Relaxed surfaces of VRu3Hf2 (P-3m1)

Miller indices refer to the conventional cell with roughly a = 4.5 Å, c = 5.5 Å. A slab's termination, or an adsorbate's site, needn't be the most stable one. Unless it was free, the lattice is the bulk crystal's, which may come from another functional.

A (10-12) slab (20 Hf, 30 Ru and 10 V atoms), relaxed in r2SCAN:
60
Lattice="8.9363 0 0 -0.0173 9.4636 0 0 0 24.0385" pbc="T T F"
Hf -0.012 6.267 7.407
Hf 4.456 6.267 7.407
Hf 0 0.06 7.464
Hf 4.468 0.06 7.464
Ru 2.232 1.685 7.685
Ru 6.7 1.685 7.685
V -0.006 3.157 7.672
V 4.462 3.157 7.672
Ru 2.219 7.822 7.727
Ru 6.688 7.822 7.727
Ru 2.224 4.727 7.756
Ru 6.693 4.727 7.756
V 2.222 6.325 9.628
V 6.69 6.325 9.628
Ru -0.008 4.802 9.748
Ru 4.46 4.802 9.748
Ru -0.015 7.832 9.729
Ru 4.453 7.832 9.729
Ru -0.003 1.57 9.788
Ru 4.465 1.57 9.788
Hf 2.228 3.175 9.814
Hf 6.696 3.175 9.814
Hf 2.217 9.458 9.806
Hf 6.685 9.458 9.806
Hf -0.011 6.348 11.942
Hf 4.457 6.348 11.942
V 0 0 12.019
V 4.468 0 12.019
Ru 2.225 4.732 12.019
Ru 6.694 4.732 12.019
Ru 2.221 7.883 11.959
Ru 6.689 7.883 11.959
Ru 2.23 1.581 12.08
Ru 6.698 1.581 12.08
Hf -0.006 3.116 12.097
Hf 4.462 3.116 12.097
Hf 2.234 0.006 14.232
Hf 6.702 0.006 14.232
Hf 2.222 6.288 14.224
Hf 6.691 6.288 14.224
Ru -0.002 1.632 14.309
Ru 4.466 1.632 14.309
Ru -0.009 4.662 14.291
Ru 4.459 4.662 14.291
Ru -0.014 7.894 14.251
Ru 4.454 7.894 14.251
V 2.228 3.138 14.411
V 6.697 3.138 14.411
Ru 2.231 1.642 16.312
Ru 6.7 1.642 16.312
Ru 2.226 4.736 16.283
Ru 6.695 4.736 16.283
V -0.011 6.306 16.367
V 4.457 6.306 16.367
Ru 2.218 7.779 16.353
Ru 6.687 7.779 16.353
Hf -0.005 3.197 16.632
Hf 4.463 3.197 16.632
Hf -0.017 9.404 16.574
Hf 4.451 9.404 16.574

A (0001) slab (8 Hf, 12 Ru and 4 V atoms, net moment 0.4 μB), relaxed in r2SCAN:
24
Lattice="4.4489 0 0 0 7.7501 0 0 0 25.9904" pbc="T T F"
Ru 0 7.746 8.061
Hf 0 5.077 8.448
Hf 2.224 1.417 8.472
Ru 2.224 6.321 9.395
Ru 0 2.683 9.472
V 0 0.013 10.19
V 2.224 3.94 10.16
Ru 2.224 1.278 11.096
Ru 0 5.186 11.11
Hf 2.224 6.475 12.023
Hf 0 2.592 12.056
Ru 0 0.013 13.04
Ru 2.224 3.886 12.95
Hf 2.224 1.307 13.934
Hf 0 5.175 13.967
Ru 0 2.621 14.895
Ru 2.224 6.463 14.88
V 2.224 3.886 15.8
V 0 7.709 15.831
Ru 2.224 1.216 16.519
Ru 0 5.328 16.596
Hf 0 2.482 17.519
Hf 2.224 6.573 17.542
Ru 2.224 3.903 17.93

A (11-20) slab (20 Hf, 30 Ru and 10 V atoms), relaxed in r2SCAN:
60
Lattice="7.7501 0 0 0.0485 10.9904 0 0 0 23.8978" pbc="T T F"
Hf 2.556 1.836 7.39
Hf 5.218 3.659 7.39
Hf 2.581 7.331 7.39
Hf 5.242 9.154 7.39
V 0 0 7.63
Ru 0.012 2.748 7.643
V 0.024 5.495 7.63
Ru 0.036 8.243 7.643
Ru 5.137 0.877 7.691
Ru 2.637 4.619 7.691
Ru 5.161 6.372 7.691
Ru 2.662 10.114 7.691
V 3.875 0 9.575
V 3.899 5.495 9.575
Ru 1.341 0.903 9.711
Hf 6.468 1.804 9.745
Ru 3.887 2.748 9.688
Hf 1.306 3.691 9.745
Ru 6.434 4.593 9.711
Ru 1.365 6.398 9.711
Hf 6.493 7.299 9.745
Ru 3.911 8.243 9.688
Hf 1.33 9.187 9.745
Ru 6.458 10.088 9.711
V 0 0 11.949
Ru 5.138 0.89 11.949
Hf 2.607 1.773 11.949
Ru 0.012 2.748 11.949
Hf 5.168 3.722 11.949
Ru 2.636 4.605 11.949
V 0.024 5.495 11.949
Ru 5.162 6.385 11.949
Hf 2.631 7.268 11.949
Ru 0.036 8.243 11.949
Hf 5.192 9.218 11.949
Ru 2.661 10.101 11.949
Ru 1.341 0.903 14.187
Hf 6.468 1.804 14.153
Ru 3.887 2.748 14.21
Hf 1.306 3.691 14.153
Ru 6.434 4.593 14.187
Ru 1.365 6.398 14.187
Hf 6.493 7.299 14.153
Ru 3.911 8.243 14.21
Hf 1.33 9.187 14.153
Ru 6.458 10.088 14.187
V 3.875 0 14.322
V 3.899 5.495 14.322
Ru 5.137 0.877 16.207
Ru 2.637 4.619 16.207
Ru 5.161 6.372 16.207
Ru 2.662 10.114 16.207
V 0 0 16.267
Ru 0.012 2.748 16.254
V 0.024 5.495 16.267
Ru 0.036 8.243 16.254
Hf 2.556 1.836 16.507
Hf 5.218 3.659 16.507
Hf 2.581 7.331 16.507
Hf 5.242 9.154 16.507

A (10-10) slab (12 Hf, 18 Ru and 6 V atoms), relaxed in r2SCAN:
36
Lattice="7.0958 0 0 1.4422 6.9206 0 0 0 25.2991" pbc="T T F"
Hf 2.97 2.353 7.511
Hf 7.239 5.813 7.511
Ru 0.68 0.499 7.79
Ru 4.949 3.96 7.79
Ru 3.731 0.095 8.75
V 5.751 1.735 8.752
Ru 0.904 3.555 8.75
V 2.924 5.195 8.752
Hf 1.472 1.141 10.078
Ru 3.62 2.885 10.066
Hf 5.741 4.601 10.078
Ru 7.889 6.345 10.066
Ru 6.424 2.279 11.297
Ru 3.597 5.739 11.297
Hf 4.355 0.605 11.382
Hf 1.529 4.066 11.382
Ru 2.172 1.711 12.65
V 4.306 3.441 12.65
Ru 6.441 5.171 12.65
V 1.48 6.902 12.65
Hf 7.084 2.817 13.917
Hf 4.257 6.277 13.917
Ru 5.016 1.144 14.002
Ru 2.189 4.604 14.002
Ru 0.724 0.538 15.233
Hf 2.871 2.282 15.221
Ru 4.993 3.998 15.233
Hf 7.14 5.742 15.221
V 5.689 1.687 16.547
Ru 7.708 3.328 16.549
V 2.862 5.148 16.547
Ru 4.882 6.788 16.549
Ru 3.663 2.923 17.509
Ru 7.932 6.383 17.509
Hf 1.374 1.069 17.789
Hf 5.643 4.529 17.789

A (10-13) slab (32 Hf, 48 Ru and 16 V atoms), relaxed in r2SCAN:
96
Lattice="4.4489 0 0 0 25.7608 0 0 0 28.2258" pbc="T T F"
Hf 0 22.918 7.73
Ru 2.224 21.456 7.858
Hf 2.224 9.703 7.955
Ru 2.224 24.43 8.222
Ru 0 11.139 8.361
V 0 0.115 8.492
V 2.224 12.795 8.481
Ru 0 14.256 8.713
Ru 2.224 1.556 8.751
Hf 0 3.183 8.814
Hf 2.224 15.901 8.769
Hf 2.224 19.142 9.217
Hf 0 6.39 9.329
Ru 0 17.566 9.309
Ru 2.224 4.822 9.418
Ru 0 20.697 9.687
V 2.224 22.31 9.824
Ru 2.224 7.904 9.87
V 0 9.377 9.982
Ru 0 23.812 10.207
Ru 2.224 10.848 10.316
Hf 0 12.459 10.578
Hf 2.224 25.408 10.568
Ru 0 1.241 10.839
Ru 2.224 14.049 10.827
Hf 2.224 2.785 11.139
Hf 0 15.605 11.078
Ru 2.224 17.221 11.291
Ru 0 4.401 11.394
V 0 18.731 11.399
V 2.224 5.837 11.563
Ru 2.224 20.254 11.742
Ru 0 7.361 11.906
Hf 0 21.846 12.063
Hf 2.224 8.941 12.262
Ru 2.224 23.418 12.443
Ru 0 10.499 12.51
Hf 0 25.007 12.815
Hf 2.224 12.109 12.851
Ru 2.224 0.82 13.046
Ru 0 13.676 13.032
V 0 2.393 13.309
V 2.224 15.252 13.251
Ru 0 16.845 13.459
Ru 2.224 3.987 13.556
Hf 2.224 18.369 13.692
Hf 0 5.491 13.855
Ru 0 19.936 14.015
Ru 2.224 7.053 14.211
Hf 2.224 21.499 14.372
Hf 0 8.621 14.535
Ru 0 23.003 14.671
Ru 2.224 10.145 14.768
V 2.224 24.596 14.917
V 0 11.738 14.976
Ru 0 0.409 15.181
Ru 2.224 13.314 15.194
Hf 2.224 1.983 15.411
Hf 0 14.88 15.375
Ru 2.224 16.491 15.716
Ru 0 3.572 15.783
Hf 0 18.049 15.965
Hf 2.224 5.144 16.164
Ru 2.224 19.629 16.322
Ru 0 6.735 16.485
V 0 21.152 16.663
V 2.224 8.259 16.828
Ru 2.224 22.589 16.832
Ru 0 9.768 16.935
Hf 2.224 11.385 17.149
Hf 0 24.204 17.088
Ru 0 12.94 17.399
Ru 2.224 25.749 17.388
Hf 2.224 14.531 17.648
Hf 0 1.582 17.659
Ru 0 16.141 17.91
Ru 2.224 3.178 18.02
V 2.224 17.613 18.244
V 0 4.68 18.403
Ru 0 19.086 18.357
Ru 2.224 6.292 18.539
Ru 0 22.168 18.809
Ru 2.224 9.424 18.918
Hf 2.224 20.6 18.897
Hf 0 7.848 19.01
Hf 2.224 23.807 19.412
Hf 0 11.088 19.458
Ru 2.224 12.733 19.514
Ru 0 25.433 19.476
V 2.224 1.114 19.735
V 0 14.194 19.746
Ru 2.224 15.851 19.866
Ru 0 2.559 20.005
Hf 0 17.286 20.272
Ru 0 5.534 20.369
Hf 2.224 4.072 20.497

A (21-32) slab (32 Hf, 48 Ru and 16 V atoms), relaxed in r2SCAN:
96
Lattice="7.0692 0 0 -2.8734 20.8198 0 0 0 24.0555" pbc="T T F"
Hf -0.102 5.818 7.537
Hf 4.257 9.134 7.537
Hf -1.539 16.228 7.537
Hf 2.82 19.544 7.537
V 2.731 2.27 7.785
Ru 4.802 4.347 7.752
Ru 2.391 7.323 7.779
V 1.295 12.68 7.785
Ru 3.365 14.757 7.752
Ru 0.954 17.733 7.779
Ru 0.624 0.496 7.892
Ru -0.812 10.906 7.892
Hf -0.128 2.881 8.687
Hf 1.373 9.716 8.686
Hf -1.565 13.291 8.687
Hf -0.064 20.126 8.686
Ru 4.821 1.074 8.794
Ru 2.007 4.535 8.788
V 4.246 6.332 8.805
Ru 3.384 11.484 8.794
Ru 0.57 14.945 8.788
V 2.81 16.742 8.805
Ru -0.834 7.988 8.855
Ru -2.271 18.398 8.855
V 0.023 0.033 10.01
V -1.413 10.443 10.01
Ru 2.058 1.711 10.097
Hf 4.165 3.475 10.096
Ru -0.698 5.192 10.083
Hf 1.452 6.897 10.139
Ru 3.578 8.698 10.095
Ru 0.621 12.121 10.097
Hf 2.728 13.885 10.096
Ru -2.135 15.602 10.083
Hf 0.015 17.307 10.139
Ru 2.141 19.107 10.095
Ru 6.389 2.255 11.334
V 1.398 4.026 11.303
Ru 0.671 9.27 11.339
Ru 4.952 12.665 11.334
V -0.039 14.436 11.303
Ru -0.766 19.68 11.339
Hf 4.274 0.529 11.366
Ru 3.538 5.79 11.372
Hf 5.604 7.546 11.392
Hf 2.837 10.939 11.366
Ru 2.101 16.2 11.372
Hf 4.167 17.956 11.392
Hf 1.395 1.179 12.689
Ru 3.562 2.848 12.716
Hf 5.698 4.572 12.664
Ru 0.695 6.328 12.684
Ru 4.913 9.863 12.722
Hf -0.041 11.589 12.689
Ru 2.125 13.258 12.716
Hf 4.261 14.982 12.664
Ru -0.742 16.738 12.684
Ru 3.476 20.273 12.722
V 2.835 8.092 12.753
V 1.398 18.502 12.753
Hf 2.781 5.221 13.916
Hf 1.344 15.631 13.916
V 5.646 1.675 14.046
Ru 0.655 3.421 13.96
Ru 4.931 6.926 13.973
Hf 0.068 8.643 13.96
Ru 2.175 10.407 13.958
V 4.209 12.085 14.046
Ru -0.782 13.83 13.96
Ru 3.494 17.336 13.973
Hf -1.369 19.053 13.96
Ru 0.738 20.817 13.958
Ru 5.067 4.13 15.2
Ru 3.63 14.539 15.2
Ru 0.849 0.634 15.261
V -0.014 5.786 15.251
Ru 2.226 7.583 15.267
Ru -0.588 11.044 15.261
V -1.451 16.196 15.251
Ru 0.789 17.993 15.267
Hf 2.86 2.402 15.369
Hf 4.36 9.237 15.368
Hf 1.423 12.812 15.369
Hf 2.924 19.647 15.368
Ru 5.045 1.212 16.164
Ru 3.608 11.622 16.164
Ru 1.842 4.795 16.277
Ru -0.569 7.771 16.303
V 1.501 9.848 16.27
Ru 0.405 15.205 16.277
Ru -2.006 18.181 16.303
V 0.064 20.258 16.27
Hf -0.024 2.984 16.518
Hf 4.335 6.3 16.518
Hf -1.461 13.394 16.518
Hf 2.898 16.71 16.518
